Relaxed crystal structures

LaAg2In (Fm-3m), relaxed in r2SCAN+rVV10:
{"group": "Fm-3m", "cell": {"a": 7.157}, "sites": [["La", "4a", 0, 0, 0], ["In", "4b", 0.5, 0.5, 0.5], ["Ag", "8c", 0.25, 0.25, 0.25]]}

La6TlIn (Fm-3m), relaxed in r2SCAN+rVV10:
{"group": "Fm-3m", "cell": {"a": 10.075}, "sites": [["La", "24d", 0, 0.25, 0.25], ["In", "4a", 0, 0, 0], ["Tl", "4b", 0.5, 0.5, 0.5]]}

La2ThIn (P4/mmm), relaxed in r2SCAN+rVV10:
{"group": "P4/mmm", "cell": {"a": 4.947, "c": 5.073}, "sites": [["La", "2e", 0, 0.5, 0.5], ["Th", "1c", 0.5, 0.5, 0], ["In", "1a", 0, 0, 0]]}

La6ThIn (Fm-3m), relaxed in r2SCAN+rVV10:
{"group": "Fm-3m", "cell": {"a": 10.162}, "sites": [["La", "24d", 0, 0.25, 0.25], ["In", "4a", 0, 0, 0], ["Th", "4b", 0.5, 0.5, 0.5]]}

La5ThIn2 (P4/mmm), relaxed in r2SCAN+rVV10:
{"group": "P4/mmm", "cell": {"a": 7.054, "c": 5.084}, "sites": [["Th", "1a", 0, 0, 0], ["La", "1c", 0.5, 0.5, 0], ["In", "2f", 0, 0.5, 0], ["La", "4k", 0.2395, 0.2395, 0.5]]}

La5ZrIn2 (P4/mmm), relaxed in r2SCAN+rVV10:
{"group": "P4/mmm", "cell": {"a": 6.936, "c": 5.008}, "sites": [["Zr", "1a", 0, 0, 0], ["La", "1c", 0.5, 0.5, 0], ["In", "2f", 0, 0.5, 0], ["La", "4k", 0.2305, 0.2305, 0.5]]}

La6InGa (P4/mmm), relaxed in r2SCAN+rVV10:
{"group": "P4/mmm", "cell": {"a": 4.985, "c": 9.875}, "sites": [["In", "1a", 0, 0, 0], ["Ga", "1b", 0, 0, 0.5], ["La", "1c", 0.5, 0.5, 0], ["La", "1d", 0.5, 0.5, 0.5], ["La", "4i", 0, 0.5, 0.2577]]}

La6InGa (P4/mmm), relaxed in r2SCAN+rVV10:
{"group": "P4/mmm", "cell": {"a": 7.051, "c": 4.941}, "sites": [["Ga", "1a", 0, 0, 0], ["In", "1c", 0.5, 0.5, 0], ["La", "2f", 0, 0.5, 0], ["La", "4k", 0.2414, 0.2414, 0.5]]}

La6ZnIn (P4/mmm), relaxed in r2SCAN+rVV10:
{"group": "P4/mmm", "cell": {"a": 7.038, "c": 4.972}, "sites": [["Zn", "1a", 0, 0, 0], ["In", "1c", 0.5, 0.5, 0], ["La", "2f", 0, 0.5, 0], ["La", "4k", 0.2448, 0.2448, 0.5]]}

La6InAl (P4/mmm), relaxed in r2SCAN+rVV10:
{"group": "P4/mmm", "cell": {"a": 7.079, "c": 4.982}, "sites": [["Al", "1a", 0, 0, 0], ["In", "1c", 0.5, 0.5, 0], ["La", "2f", 0, 0.5, 0], ["La", "4k", 0.2432, 0.2432, 0.5]]}

La6InGa (P4/mmm), relaxed in PBEsol:
{"group": "P4/mmm", "cell": {"a": 4.92, "c": 9.744}, "sites": [["In", "1a", 0, 0, 0], ["Ga", "1b", 0, 0, 0.5], ["La", "1c", 0.5, 0.5, 0], ["La", "1d", 0.5, 0.5, 0.5], ["La", "4i", 0, 0.5, 0.2574]]}

La6InGa (P-6m2), relaxed in r2SCAN+rVV10:
{"group": "P-6m2", "cell": {"a": 7.214, "c": 5.463}, "sites": [["La", "3j", 0.4834, 0.5166, 0], ["La", "3k", 0.8465, 0.1535, 0.5], ["In", "1a", 0, 0, 0], ["Ga", "1d", "1/3", "2/3", 0.5]]}

La6InGa (Pm), relaxed in r2SCAN+rVV10:
{"group": "Pm", "cell": {"a": 6.719, "b": 10.453, "c": 7.643, "beta": 106.65}, "sites": [["La", "1a", 0, 0, 0], ["La", "1a", 0.0611, 0, 0.4872], ["La", "1b", 0.1936, 0.5, 0.5807], ["La", "1b", 0.2478, 0.5, 0.0359], ["La", "2c", 0.3576, 0.2313, 0.3267], ["La", "2c", 0.4384, 0.2088, 0.8452], ["La", "2c", 0.8205, 0.3022, 0.1988], ["La", "2c", 0.8789, 0.2616, 0.722], ["In", "1a", 0.5963, 0, 0.195], ["In", "1b", 0.6354, 0.5, 0.4679], ["Ga", "1a", 0.6051, 0, 0.5893], ["Ga", "1b", 0.6571, 0.5, 0.8577]]}
